Relaxed structures from a DFT study of interstitial Al at the Si core of the basal 90° Shockley partial in SiC (P63mc)

They can include metastable forms and reference structures, such as a clean host or a free molecule. Learned potentials proposed many of the starting structures, and made any amorphous part.

The defect in the dipole's cell (AlC448Si448, charge +2, net moment 1 μB), relaxed in r2SCAN:
897
Lattice="19.5527 -20.1928 -1.5565 17.7566 20.1928 1.5522 0 0 12.3107" pbc="T T T"
Si 8.975 -2.385 -0.184
C 8.891 -5.504 -0.063
C 17.592 -17.966 -0.01
Si 19.385 -17.34 -0.007
C 19.461 -15.448 -0.009
Si 15.95 -14.792 -0.01
Si 21.251 -14.822 -0.01
C 15.972 -12.905 -0.011
C 21.286 -12.919 -0.012
Si 14.211 -12.27 -0.011
Si 19.516 -12.287 -0.011
Si 24.855 -12.309 -0.02
C 14.205 -10.402 -0.014
C 19.521 -10.395 -0.011
C 24.867 -10.395 -0.014
Si 12.431 -9.787 -0.016
Si 17.744 -9.765 -0.011
Si 23.085 -9.755 -0.011
Si 28.434 -9.761 -0.017
C 12.411 -7.917 -0.02
C 17.72 -7.873 -0.009
C 23.078 -7.841 -0.008
C 28.444 -7.826 -0.013
Si 8.883 -7.35 -0.036
Si 14.171 -7.281 -0.012
Si 19.488 -7.242 -0.008
Si 24.86 -7.199 -0.007
Si 30.239 -7.21 -0.019
C 14.129 -5.406 -0.008
C 19.433 -5.352 -0.004
C 24.832 -5.279 -0.002
C 30.269 -5.287 -0.022
Si 10.645 -4.886 -0.019
Si 5.412 -4.811 -0.021
Si 15.872 -4.748 -0.004
Si 21.195 -4.71 -0.004
Si 32.101 -4.706 -0.011
Si 26.621 -4.613 0.019
C 10.653 -3.056 -0.008
C 5.495 -2.926 -0.019
C 15.771 -2.857 0.005
C 21.073 -2.814 0
C 32.195 -2.806 -0.012
Si 13.985 -2.254 0.006
Si 3.797 -2.238 0.011
Si 19.249 -2.199 0.003
Si 24.625 -2.126 0.017
Si 30.423 -2.137 -0.005
C 13.78 -0.366 0.031
C 19.027 -0.314 0.013
C 30.817 -0.266 0.024
C 36.026 -0.305 -0.003
C 26.571 -2.65 0.063
C 4.062 -0.346 0.072
Si 5.938 0.244 0.124
Si 11.986 0.23 0.073
Si 27.07 0.462 0.488
Si 9.405 0.205 1.202
C 8.074 -3.028 1.363
Si 24.991 0.527 1.441
C 8.966 2.096 1.414
C 20.241 -17.98 1.536
C 22.124 -15.464 1.53
C 16.811 -15.433 1.527
Si 18.593 -14.806 1.528
Si 23.925 -14.85 1.522
C 13.326 -12.882 1.526
C 18.625 -12.912 1.527
C 23.956 -12.937 1.521
Si 16.861 -12.279 1.527
Si 22.182 -12.294 1.526
C 11.549 -10.41 1.524
C 16.86 -10.398 1.527
C 22.192 -10.393 1.527
C 27.541 -10.406 1.521
Si 9.773 -9.803 1.52
Si 15.086 -9.774 1.526
Si 20.41 -9.762 1.529
Si 25.762 -9.755 1.525
C 9.765 -7.943 1.509
C 15.062 -7.894 1.526
C 20.391 -7.861 1.531
C 25.764 -7.829 1.529
Si 11.53 -7.323 1.525
Si 16.823 -7.256 1.53
Si 22.166 -7.228 1.531
Si 27.551 -7.19 1.53
C 6.259 -5.456 1.515
C 11.509 -5.464 1.529
C 16.77 -5.372 1.534
C 22.117 -5.33 1.535
C 27.56 -5.26 1.537
Si 8.031 -4.875 1.457
Si 13.24 -4.786 1.53
Si 18.522 -4.728 1.536
Si 23.888 -4.681 1.536
Si 29.395 -4.666 1.533
C 2.897 -2.872 1.542
C 13.166 -2.897 1.544
C 18.406 -2.834 1.543
C 23.77 -2.782 1.542
C 29.47 -2.765 1.536
Si 6.376 -2.357 1.526
Si 11.394 -2.31 1.527
Si 16.602 -2.217 1.547
Si 21.923 -2.179 1.541
Si 33.148 -2.183 1.535
C 21.668 -0.294 1.548
C 33.422 -0.29 1.536
Si 35.205 0.333 1.542
Si 29.979 0.383 1.53
C 19.709 2.221 1.548
C 24.903 2.382 1.541
Si 5.187 2.798 1.545
Si 10.749 2.758 1.516
Si 16.142 2.823 1.55
Si 21.444 2.87 1.547
Si 31.886 2.897 1.548
C 5.251 4.699 1.536
C 10.686 4.661 1.531
C 16.062 4.713 1.545
C 21.387 4.751 1.545
C 31.925 4.779 1.542
Si 7.058 5.309 1.509
Si 12.466 5.316 1.54
Si 17.829 5.357 1.545
Si 23.13 5.412 1.55
C 7.078 7.232 1.527
C 12.442 7.228 1.541
C 17.795 7.251 1.543
C 23.115 7.284 1.543
C 28.423 7.324 1.539
Si 10.654 7.854 1.538
Si 16.009 7.87 1.543
Si 21.334 7.892 1.543
Si 26.649 7.925 1.542
C 10.658 9.774 1.541
C 16.007 9.764 1.544
C 21.328 9.766 1.541
C 26.643 9.778 1.534
Si 14.23 10.4 1.544
Si 19.556 10.397 1.543
Si 24.865 10.388 1.538
C 14.255 12.306 1.546
C 19.574 12.286 1.544
C 24.867 12.251 1.534
Si 16.045 12.926 1.546
Si 21.349 12.9 1.542
C 16.104 14.82 1.549
C 21.393 14.78 1.543
Si 17.901 15.447 1.55
Si 27.674 -2.121 1.593
C 11.153 -0.421 1.594
C 1.356 -0.317 1.553
C 16.381 -0.332 1.568
Si 3.163 0.303 1.569
Si 14.559 0.285 1.589
Si 19.866 0.328 1.551
C 3.359 2.195 1.552
C 14.375 2.178 1.553
C 30.096 2.285 1.56
Si 26.646 2.99 1.597
C 26.666 4.834 1.551
Si 28.425 5.471 1.551
C 18.016 17.344 1.556
Si 16.272 17.99 1.554
C 28.195 -0.253 1.715
C 6.749 -0.522 1.759
C 8.279 -0.527 2.473
Si 8.81 -2.357 2.906
Si 8.883 -7.337 3.044
C 8.879 -5.48 3.02
Si 10.618 -4.83 3.05
Si 24.672 -2.13 3.05
C 24.375 -0.243 3.027
C 30.837 -0.248 3.032
Si 7.943 2.72 2.973
C 7.955 4.644 3.027
C 17.584 -17.965 3.068
Si 19.379 -17.34 3.071
C 19.457 -15.448 3.068
Si 15.958 -14.779 3.066
Si 21.248 -14.821 3.067
C 15.978 -12.898 3.067
C 21.284 -12.919 3.065
Si 14.213 -12.273 3.066
Si 19.515 -12.287 3.067
Si 24.857 -12.312 3.058
C 14.207 -10.404 3.066
C 19.521 -10.395 3.068
C 24.868 -10.397 3.063
Si 12.433 -9.792 3.062
Si 17.743 -9.766 3.067
Si 23.085 -9.757 3.066
Si 28.434 -9.762 3.062
C 12.418 -7.927 3.059
C 17.719 -7.875 3.069
C 23.077 -7.844 3.069
C 28.444 -7.829 3.069
Si 14.173 -7.283 3.063
Si 19.488 -7.243 3.07
Si 24.858 -7.204 3.069
Si 30.239 -7.212 3.074
C 14.131 -5.408 3.065
C 19.433 -5.353 3.074
C 24.831 -5.288 3.07
C 30.269 -5.291 3.084
Si 5.413 -4.817 3.065
Si 15.871 -4.747 3.073
Si 21.195 -4.711 3.075
Si 32.099 -4.704 3.075
Si 26.621 -4.633 3.066
C 5.501 -2.941 3.073
C 10.576 -2.937 3.057
C 15.765 -2.855 3.082
C 21.077 -2.816 3.081
C 32.196 -2.804 3.081
C 26.571 -2.695 3.056
Si 3.792 -2.248 3.082
Si 13.974 -2.248 3.088
Si 19.254 -2.201 3.082
Si 30.431 -2.12 3.076
C 13.691 -0.366 3.143
C 3.979 -0.35 3.112
C 19.042 -0.316 3.088
C 36.031 -0.305 3.088
Si 5.771 0.241 3.147
Si 0.527 0.32 3.1
Si 17.235 0.311 3.095
Si 22.521 0.359 3.066
Si 32.594 0.356 3.063
C 6.071 2.132 3.068
C 11.658 2.12 3.088
C 17.062 2.204 3.087
C 22.345 2.247 3.083
C 32.722 2.253 3.079
C 27.534 2.37 3.117
Si 2.497 2.832 3.094
Si 13.445 2.783 3.092
Si 18.811 2.845 3.085
Si 24.054 2.936 3.101
Si 34.503 2.872 3.079
Si 29.288 3.005 3.091
C 13.373 4.682 3.082
C 18.735 4.73 3.083
C 24.026 4.801 3.093
C 29.302 4.851 3.076
Si 9.758 5.28 3.066
Si 15.15 5.336 3.084
Si 20.489 5.377 3.084
Si 31.078 5.442 3.081
Si 25.774 5.45 3.093
C 9.758 7.21 3.075
C 15.12 7.239 3.082
C 20.46 7.263 3.082
C 25.769 7.309 3.08
Si 7.979 7.863 3.069
Si 13.331 7.86 3.082
Si 18.678 7.88 3.082
Si 23.989 7.909 3.081
Si 29.314 7.926 3.08
C 13.332 9.767 3.083
C 18.672 9.765 3.082
C 23.983 9.77 3.077
Si 11.554 10.417 3.081
Si 16.898 10.398 3.083
Si 22.209 10.393 3.08
C 11.572 12.343 3.084
C 16.922 12.296 3.085
C 22.218 12.27 3.079
Si 13.373 12.944 3.085
Si 18.703 12.917 3.084
Si 23.991 12.871 3.073
C 13.422 14.845 3.088
C 18.759 14.806 3.087
Si 20.545 15.427 3.085
Si 15.236 15.46 3.089
C 15.349 17.358 3.093
Si 18.923 17.978 3.096
Si 11.814 0.22 3.189
Si 27.9 0.558 3.409
Si 8.341 0.214 4.294
C 8.06 -3.007 4.497
Si 29.993 0.537 4.485
C 8.796 2.083 4.504
C 20.237 -17.978 4.61
C 22.122 -15.463 4.604
C 16.808 -15.435 4.606
Si 18.591 -14.808 4.608
Si 23.923 -14.848 4.597
C 13.324 -12.889 4.605
C 18.624 -12.913 4.606
C 23.955 -12.936 4.597
Si 16.861 -12.28 4.607
Si 22.181 -12.295 4.603
C 11.55 -10.411 4.601
C 16.86 -10.398 4.607
C 22.192 -10.394 4.605
C 27.54 -10.408 4.599
Si 9.773 -9.805 4.595
Si 15.086 -9.774 4.605
Si 20.41 -9.761 4.606
Si 25.762 -9.756 4.603
C 9.766 -7.945 4.582
C 15.061 -7.892 4.605
C 20.393 -7.86 4.608
C 25.762 -7.83 4.607
Si 11.528 -7.321 4.588
Si 16.823 -7.257 4.608
Si 22.169 -7.226 4.609
Si 27.547 -7.187 4.609
C 6.26 -5.463 4.597
C 11.507 -5.459 4.582
C 16.769 -5.373 4.611
C 22.125 -5.325 4.611
C 27.538 -5.248 4.616
Si 8.023 -4.867 4.556
Si 13.247 -4.798 4.605
Si 18.521 -4.729 4.613
Si 23.901 -4.674 4.61
Si 29.345 -4.615 4.607
C 2.9 -2.867 4.623
C 13.18 -2.919 4.615
C 18.404 -2.836 4.618
C 23.811 -2.763 4.609
C 29.344 -2.629 4.603
Si 11.413 -2.364 4.627
Si 6.38 -2.298 4.609
Si 16.603 -2.218 4.62
Si 21.945 -2.178 4.614
Si 33.146 -2.179 4.612
Si 27.39 -2.091 4.641
C 1.374 -0.318 4.647
C 16.394 -0.333 4.628
C 21.708 -0.294 4.609
C 33.382 -0.285 4.613
Si 14.585 0.287 4.643
Si 19.884 0.328 4.619
Si 35.183 0.335 4.621
Si 25.106 0.394 4.609
C 3.374 2.189 4.637
C 14.39 2.18 4.625
C 19.715 2.22 4.622
C 24.956 2.288 4.625
C 30.148 2.389 4.613
Si 10.68 2.685 4.6
Si 5.207 2.783 4.629
Si 16.15 2.826 4.624
Si 21.45 2.867 4.622
Si 31.907 2.939 4.616
Si 26.659 2.992 4.637
C 10.653 4.621 4.611
C 5.258 4.689 4.616
C 16.066 4.715 4.621
C 21.389 4.75 4.621
C 26.662 4.84 4.63
C 31.944 4.808 4.617
Si 7.066 5.295 4.588
Si 12.448 5.296 4.617
Si 17.831 5.359 4.621
Si 23.131 5.421 4.622
Si 28.428 5.458 4.623
C 7.081 7.224 4.604
C 12.434 7.217 4.618
C 17.796 7.252 4.62
C 23.113 7.29 4.619
C 28.426 7.317 4.619
Si 10.652 7.854 4.615
Si 16.01 7.871 4.62
Si 21.334 7.894 4.62
Si 26.651 7.92 4.618
C 10.658 9.774 4.618
C 16.007 9.765 4.621
C 21.327 9.767 4.619
C 26.643 9.774 4.611
Si 14.23 10.402 4.621
Si 19.556 10.397 4.621
Si 24.867 10.389 4.614
C 14.255 12.309 4.624
C 19.573 12.286 4.622
C 24.868 12.255 4.61
Si 16.045 12.927 4.624
Si 21.348 12.899 4.62
C 16.104 14.821 4.627
C 21.393 14.778 4.622
Si 17.901 15.448 4.628
C 18.017 17.346 4.635
Si 16.273 17.991 4.634
C 6.597 -0.402 4.689
C 26.875 -0.25 4.7
Si 3.192 0.298 4.67
C 11.022 -0.534 4.837
C 9.482 -0.555 5.514
Si 8.975 -2.385 5.971
C 17.583 -17.966 6.144
Si 19.38 -17.341 6.148
C 19.458 -15.449 6.146
Si 15.947 -14.793 6.144
Si 21.249 -14.823 6.145
C 15.971 -12.906 6.144
C 21.285 -12.92 6.143
Si 14.209 -12.273 6.142
Si 19.516 -12.287 6.144
Si 24.855 -12.31 6.136
C 14.204 -10.404 6.143
C 19.521 -10.396 6.145
C 24.866 -10.396 6.142
Si 12.43 -9.788 6.14
Si 17.744 -9.765 6.145
Si 23.085 -9.757 6.144
Si 28.434 -9.763 6.139
C 12.411 -7.918 6.136
C 17.72 -7.874 6.146
C 23.076 -7.845 6.147
C 28.444 -7.83 6.145
Si 8.883 -7.351 6.119
Si 14.171 -7.282 6.143
Si 19.488 -7.243 6.148
Si 24.857 -7.205 6.147
Si 30.238 -7.211 6.137
C 8.891 -5.504 6.092
C 14.128 -5.407 6.148
C 30.266 -5.289 6.133
Si 10.645 -4.886 6.136
Si 5.412 -4.811 6.134
Si 21.196 -4.71 6.149
Si 32.091 -4.696 6.143
C 10.653 -3.056 6.148
C 5.496 -2.927 6.137
C 21.077 -2.814 6.148
C 32.174 -2.787 6.139
Si 30.394 -2.113 6.124
C 30.675 -0.217 6.088
Si 32.524 0.367 6.126
C 11.685 2.122 6.143
Si 7.954 2.724 6.091
Si 24.053 2.937 6.148
C 7.958 4.647 6.126
Si 9.759 5.283 6.145
Si 7.979 7.863 6.146
C 19.433 -5.352 6.15
C 24.828 -5.29 6.153
Si 15.871 -4.749 6.151
Si 26.617 -4.637 6.171
C 15.77 -2.859 6.159
C 26.564 -2.702 6.212
Si 13.984 -2.254 6.161
Si 3.798 -2.238 6.167
Si 19.253 -2.201 6.153
Si 24.65 -2.129 6.177
C 13.778 -0.367 6.185
C 4.063 -0.346 6.229
C 19.038 -0.315 6.155
C 24.304 -0.254 6.166
C 36.024 -0.305 6.155
Si 11.986 0.229 6.227
Si 0.514 0.322 6.171
Si 17.224 0.311 6.168
Si 22.503 0.353 6.162
C 6.102 2.141 6.185
C 17.058 2.204 6.164
C 22.344 2.246 6.159
C 32.707 2.254 6.153
C 27.52 2.378 6.186
Si 2.493 2.835 6.169
Si 13.458 2.795 6.155
Si 18.809 2.843 6.16
Si 34.495 2.869 6.158
Si 29.286 2.966 6.153
C 13.378 4.689 6.157
C 18.734 4.73 6.159
C 24.025 4.802 6.153
C 29.297 4.826 6.162
Si 15.154 5.339 6.158
Si 20.489 5.376 6.158
Si 31.073 5.432 6.156
Si 25.772 5.454 6.16
C 9.759 7.212 6.152
C 15.122 7.24 6.158
C 20.46 7.262 6.158
C 25.768 7.312 6.159
Si 13.332 7.859 6.156
Si 18.677 7.88 6.159
Si 23.988 7.91 6.157
Si 29.314 7.926 6.156
C 13.334 9.765 6.158
C 18.672 9.765 6.16
C 23.983 9.771 6.154
Si 11.557 10.412 6.158
Si 16.898 10.398 6.16
Si 22.209 10.393 6.157
C 11.577 12.331 6.162
C 16.922 12.296 6.163
C 22.219 12.27 6.157
Si 13.374 12.944 6.164
Si 18.703 12.918 6.162
Si 23.992 12.868 6.152
C 13.425 14.846 6.168
C 18.759 14.807 6.165
Si 20.546 15.43 6.164
Si 15.235 15.462 6.167
C 15.347 17.362 6.171
Si 18.925 17.979 6.177
Si 5.939 0.244 6.28
Si 27.281 0.554 6.311
Si 9.405 0.205 7.358
C 8.075 -3.028 7.519
Si 8.031 -4.876 7.612
C 8.967 2.096 7.569
C 20.238 -17.98 7.69
C 22.123 -15.465 7.685
C 16.808 -15.434 7.683
Si 18.592 -14.807 7.683
Si 23.924 -14.85 7.678
C 13.323 -12.889 7.682
C 18.624 -12.913 7.683
C 23.955 -12.937 7.677
Si 16.861 -12.28 7.682
Si 22.181 -12.295 7.681
C 11.549 -10.412 7.68
C 16.86 -10.399 7.682
C 22.192 -10.393 7.683
C 27.541 -10.406 7.678
Si 9.773 -9.803 7.676
Si 15.086 -9.775 7.681
Si 20.41 -9.762 7.684
Si 25.761 -9.756 7.681
C 9.765 -7.943 7.665
C 15.062 -7.894 7.681
C 20.391 -7.862 7.686
C 25.763 -7.829 7.685
Si 11.53 -7.323 7.68
Si 16.823 -7.257 7.685
Si 22.166 -7.229 7.686
Si 27.55 -7.192 7.688
C 6.259 -5.456 7.671
C 11.509 -5.465 7.685
C 16.77 -5.372 7.689
C 22.116 -5.331 7.689
C 27.557 -5.263 7.695
Si 13.24 -4.786 7.686
Si 18.522 -4.728 7.69
Si 23.886 -4.683 7.689
Si 29.391 -4.668 7.686
C 2.896 -2.872 7.697
C 13.166 -2.897 7.699
C 18.406 -2.834 7.694
C 23.765 -2.786 7.689
C 29.461 -2.764 7.683
Si 6.377 -2.357 7.682
Si 11.395 -2.31 7.682
Si 16.602 -2.217 7.7
Si 21.921 -2.178 7.69
Si 33.132 -2.181 7.683
Si 27.66 -2.14 7.693
C 11.153 -0.421 7.749
C 1.355 -0.318 7.708
C 16.381 -0.332 7.716
C 21.66 -0.295 7.685
C 28.191 -0.27 7.69
C 33.374 -0.285 7.66
Si 3.162 0.303 7.725
Si 14.56 0.285 7.74
Si 19.864 0.328 7.693
Si 35.181 0.334 7.683
Si 29.941 0.392 7.676
Si 25.049 0.533 7.712
C 3.359 2.195 7.708
C 14.375 2.178 7.707
C 19.709 2.221 7.697
C 30.088 2.281 7.69
C 24.906 2.39 7.709
Si 5.187 2.798 7.7
Si 10.749 2.758 7.672
Si 16.142 2.823 7.702
Si 21.444 2.869 7.694
Si 31.877 2.895 7.691
Si 26.637 3.023 7.701
C 5.251 4.699 7.691
C 10.686 4.661 7.687
C 16.062 4.713 7.698
C 21.387 4.751 7.697
C 31.922 4.777 7.696
C 26.664 4.855 7.713
Si 7.058 5.309 7.664
Si 12.466 5.316 7.695
Si 17.829 5.357 7.698
Si 23.13 5.413 7.696
Si 28.428 5.467 7.692
C 7.079 7.232 7.682
C 12.442 7.227 7.696
C 17.795 7.251 7.698
C 23.115 7.285 7.696
C 28.426 7.321 7.696
Si 10.654 7.854 7.693
Si 16.009 7.87 7.698
Si 21.334 7.892 7.697
Si 26.65 7.924 7.695
C 10.658 9.774 7.697
C 16.007 9.764 7.699
C 21.328 9.766 7.696
C 26.644 9.777 7.69
Si 14.23 10.4 7.699
Si 19.556 10.397 7.698
Si 24.866 10.387 7.692
C 14.254 12.308 7.702
C 19.574 12.286 7.7
C 24.867 12.251 7.689
Si 16.045 12.927 7.702
Si 21.349 12.9 7.697
C 16.102 14.822 7.705
C 21.394 14.78 7.698
Si 17.9 15.448 7.705
C 18.014 17.345 7.712
Si 16.27 17.991 7.71
C 6.749 -0.522 7.915
C 8.279 -0.527 8.628
Si 27.062 0.457 8.915
Si 8.81 -2.357 9.062
Si 7.943 2.72 9.128
C 17.582 -17.966 9.222
Si 19.379 -17.34 9.226
C 19.456 -15.448 9.223
Si 15.96 -14.78 9.223
Si 21.248 -14.821 9.222
C 15.977 -12.899 9.222
C 21.284 -12.919 9.22
Si 14.213 -12.274 9.221
Si 19.515 -12.287 9.222
Si 24.857 -12.311 9.214
C 14.206 -10.406 9.22
C 19.521 -10.396 9.223
C 24.868 -10.396 9.22
Si 12.433 -9.792 9.218
Si 17.743 -9.766 9.222
Si 23.086 -9.756 9.222
Si 28.434 -9.761 9.219
C 12.418 -7.927 9.214
C 17.719 -7.875 9.224
C 23.077 -7.842 9.225
C 28.444 -7.827 9.227
Si 8.883 -7.337 9.199
Si 14.173 -7.282 9.218
Si 19.487 -7.243 9.225
Si 24.859 -7.2 9.224
Si 30.239 -7.21 9.231
C 8.88 -5.48 9.175
C 14.132 -5.407 9.221
C 19.432 -5.352 9.229
C 24.831 -5.282 9.226
C 30.267 -5.286 9.24
Si 5.413 -4.817 9.22
Si 10.618 -4.83 9.205
Si 15.871 -4.746 9.228
Si 21.194 -4.711 9.229
Si 32.099 -4.705 9.23
Si 26.618 -4.618 9.22
C 5.501 -2.941 9.229
C 10.576 -2.937 9.213
C 15.767 -2.854 9.236
C 21.072 -2.816 9.231
C 32.191 -2.807 9.235
C 26.566 -2.657 9.204
Si 3.792 -2.248 9.237
Si 13.975 -2.247 9.243
Si 19.25 -2.199 9.234
Si 24.627 -2.126 9.211
Si 30.421 -2.135 9.222
C 19.028 -0.314 9.232
C 24.226 -0.261 9.217
C 30.819 -0.266 9.164
C 36.016 -0.304 9.231
Si 0.52 0.32 9.25
Si 17.228 0.312 9.244
Si 22.451 0.35 9.231
Si 32.586 0.355 9.205
C 6.072 2.132 9.223
C 11.658 2.12 9.243
C 17.058 2.205 9.239
C 22.321 2.246 9.238
C 32.707 2.251 9.232
Si 2.496 2.832 9.249
Si 13.446 2.783 9.246
Si 18.807 2.846 9.236
Si 24.021 2.943 9.24
Si 34.496 2.871 9.234
Si 29.311 2.994 9.197
C 7.955 4.644 9.182
C 13.373 4.682 9.237
C 18.733 4.731 9.236
C 24.017 4.806 9.248
C 29.291 4.831 9.234
Si 9.758 5.28 9.221
Si 15.151 5.336 9.238
Si 20.487 5.378 9.236
Si 31.079 5.434 9.235
Si 25.76 5.466 9.237
C 9.758 7.21 9.23
C 15.12 7.239 9.237
C 20.46 7.264 9.236
C 25.765 7.317 9.237
Si 7.979 7.863 9.225
Si 13.331 7.86 9.237
Si 18.677 7.88 9.236
Si 23.984 7.912 9.235
Si 29.312 7.925 9.233
C 13.332 9.767 9.238
C 18.672 9.765 9.237
C 23.982 9.772 9.232
Si 11.554 10.417 9.236
Si 16.898 10.398 9.238
Si 22.208 10.394 9.235
C 11.571 12.345 9.24
C 16.922 12.296 9.24
C 22.218 12.271 9.235
Si 13.371 12.947 9.239
Si 18.703 12.917 9.239
Si 23.991 12.871 9.228
C 13.418 14.849 9.24
C 18.759 14.806 9.242
Si 20.545 15.427 9.24
Si 15.232 15.463 9.243
C 15.338 17.363 9.245
C 13.693 -0.366 9.298
C 3.979 -0.35 9.267
Si 5.771 0.241 9.302
Si 11.815 0.22 9.344
C 27.505 2.327 9.279
Si 18.922 17.978 9.251
Si 8.341 0.214 10.449
C 9.766 -7.945 10.738
Si 11.528 -7.32 10.744
C 11.507 -5.459 10.738
Si 8.022 -4.867 10.711
C 8.06 -3.007 10.652
Si 30.205 0.408 10.748
C 8.796 2.083 10.659
Si 7.066 5.295 10.744
C 20.238 -17.978 10.764
C 22.123 -15.463 10.759
C 16.81 -15.434 10.762
Si 18.593 -14.807 10.763
Si 23.924 -14.848 10.753
C 13.323 -12.888 10.761
C 18.625 -12.913 10.762
C 23.955 -12.936 10.753
Si 16.861 -12.279 10.762
Si 22.181 -12.294 10.758
C 11.549 -10.412 10.756
C 16.86 -10.398 10.762
C 22.192 -10.392 10.761
C 27.539 -10.407 10.754
Si 9.773 -9.804 10.751
Si 15.086 -9.773 10.759
Si 20.41 -9.761 10.762
Si 25.762 -9.753 10.758
C 15.061 -7.892 10.759
C 20.392 -7.86 10.764
C 25.763 -7.824 10.763
Si 16.823 -7.256 10.763
Si 22.168 -7.225 10.764
Si 27.546 -7.178 10.764
C 6.26 -5.462 10.752
C 16.769 -5.372 10.767
C 22.122 -5.326 10.767
C 27.537 -5.228 10.772
Si 13.247 -4.797 10.76
Si 18.522 -4.727 10.768
Si 23.896 -4.676 10.767
Si 29.347 -4.607 10.766
C 2.899 -2.866 10.777
C 13.181 -2.918 10.771
C 18.405 -2.834 10.774
C 23.792 -2.773 10.769
C 29.354 -2.61 10.767
Si 11.414 -2.363 10.783
Si 6.38 -2.298 10.765
Si 16.603 -2.217 10.776
Si 21.922 -2.175 10.77
Si 33.148 -2.186 10.766
Si 27.4 -2.049 10.79
C 6.597 -0.402 10.844
C 1.37 -0.318 10.798
C 16.395 -0.331 10.784
C 21.63 -0.296 10.765
C 33.381 -0.287 10.763
C 26.828 -0.195 10.832
Si 3.19 0.298 10.824
Si 14.585 0.287 10.798
Si 19.845 0.328 10.774
Si 35.184 0.335 10.772
Si 25.001 0.386 10.766
Al 28.201 1.238 10.831
C 3.373 2.189 10.791
C 14.39 2.181 10.78
C 19.699 2.221 10.777
C 24.9 2.289 10.78
C 30.132 2.366 10.78
Si 10.68 2.685 10.755
Si 5.207 2.783 10.784
Si 16.149 2.826 10.779
Si 21.432 2.872 10.775
Si 31.907 2.935 10.776
Si 26.543 3.049 10.794
C 10.653 4.621 10.766
C 5.258 4.689 10.771
C 16.066 4.715 10.776
C 21.382 4.753 10.776
C 31.943 4.803 10.775
C 26.65 4.856 10.785
Si 12.449 5.296 10.773
Si 17.831 5.359 10.776
Si 23.122 5.426 10.778
Si 28.427 5.455 10.777
C 7.081 7.224 10.76
C 12.434 7.217 10.774
C 17.797 7.252 10.776
C 23.111 7.293 10.775
C 28.424 7.312 10.773
Si 10.652 7.854 10.77
Si 16.01 7.87 10.775
Si 21.331 7.895 10.775
Si 26.648 7.921 10.775
C 10.658 9.775 10.774
C 16.007 9.765 10.776
C 21.326 9.768 10.774
C 26.643 9.774 10.768
Si 14.231 10.402 10.775
Si 19.555 10.398 10.776
Si 24.866 10.389 10.77
C 14.255 12.309 10.777
C 19.573 12.286 10.777
C 24.868 12.255 10.766
Si 16.045 12.927 10.778
Si 21.348 12.899 10.775
C 16.103 14.822 10.78
C 21.392 14.778 10.777
Si 17.9 15.449 10.782
C 18.014 17.347 10.788
Si 16.267 17.991 10.786
C 11.023 -0.534 10.993
C 9.483 -0.554 11.669
Si 7.954 2.724 12.247
C 24.19 -0.262 12.286
Si 0.515 0.322 12.324
Si 17.218 0.311 12.331
Si 22.434 0.35 12.299
Si 32.594 0.354 12.323
C 6.102 2.141 12.34
C 11.685 2.122 12.299
C 17.055 2.204 12.322
C 22.319 2.246 12.313
C 27.509 2.326 12.33
C 32.711 2.25 12.314
Si 2.494 2.835 12.323
Si 13.458 2.795 12.311
Si 18.805 2.844 12.32
Si 24.021 2.945 12.316
Si 34.5 2.871 12.316
C 7.958 4.647 12.281
C 13.378 4.689 12.312
C 18.732 4.73 12.317
C 24.017 4.805 12.31
C 29.293 4.836 12.32
Si 9.759 5.284 12.3
Si 15.154 5.339 12.313
Si 20.487 5.378 12.317
Si 31.081 5.437 12.315
Si 25.763 5.458 12.334
C 9.759 7.212 12.308
C 15.122 7.24 12.314
C 20.459 7.263 12.315
C 25.766 7.312 12.316
Si 7.979 7.863 12.302
Si 13.332 7.859 12.311
Si 18.677 7.88 12.315
Si 23.985 7.911 12.314
Si 29.312 7.925 12.312
C 13.334 9.765 12.313
C 18.672 9.765 12.315
C 23.983 9.771 12.31
Si 11.557 10.412 12.313
Si 16.898 10.398 12.315
Si 22.208 10.393 12.312
C 11.578 12.332 12.317
C 16.921 12.296 12.317
C 22.218 12.27 12.312
Si 13.375 12.941 12.318
Si 18.703 12.918 12.317
Si 23.992 12.868 12.307
C 13.427 14.841 12.32
C 18.759 14.808 12.319
Si 20.545 15.43 12.319
Si 15.237 15.459 12.321
C 15.349 17.36 12.325
Si 18.924 17.979 12.331
Si 29.32 3.003 12.372
